Relaxed surfaces of IrSbSe (P213)

Miller indices refer to the conventional cell with roughly a = 6.2 Å. A slab's termination, or an adsorbate's site, needn't be the most stable one. Unless it was free, the lattice is the bulk crystal's, which may come from another functional.

A (201) slab (16 Ir, 16 Sb and 16 Se atoms), relaxed in r2SCAN:
48
Lattice="6.2292 0 0 0 13.9289 0 0 0 24.7832" pbc="T T F"
Sb 3.342 1.912 7.092
Sb 2.244 12.162 7.109
Ir 6.147 11.108 7.668
Ir 3.414 4.309 7.839
Se 2.2 6.483 7.838
Se 3.878 10.16 7.801
Se 5.699 4.402 8.435
Se 0.777 1.107 8.537
Ir 3.093 0.061 8.901
Ir 0.033 6.807 9.04
Sb 0.807 9.331 9.247
Sb 5.478 12.962 9.236
Sb 3.836 7.266 9.876
Sb 2.416 3.811 10.085
Ir 0.05 2.775 10.295
Ir 3.14 9.774 10.253
Se 2.41 12.209 10.649
Se 3.944 1.763 10.67
Se 5.484 10.074 11.255
Se 0.708 6.572 11.368
Ir 0.077 12.509 11.676
Ir 3.08 5.6 11.778
Sb 0.817 1.045 12.082
Sb 5.449 4.515 12.077
Sb 2.334 9.414 12.706
Sb 3.932 12.884 12.701
Ir 6.194 8.329 13.005
Ir 3.191 1.42 13.107
Se 3.823 7.357 13.415
Se 2.37 3.855 13.529
Se 5.525 1.72 14.134
Se 0.83 12.166 14.113
Ir 0.025 4.155 14.53
Ir 3.164 11.154 14.489
Sb 5.531 10.118 14.699
Sb 0.722 6.663 14.907
Sb 2.363 0.967 15.547
Sb 3.921 4.598 15.536
Ir 3.148 7.122 15.743
Ir 6.208 13.868 15.882
Se 3.892 12.822 16.246
Se 2.585 9.527 16.348
Se 5.315 7.446 16.945
Ir 0.299 9.62 16.945
Se 0.764 3.769 16.983
Ir 3.033 2.821 17.115
Sb 5.359 1.767 17.674
Sb 0.227 12.017 17.691
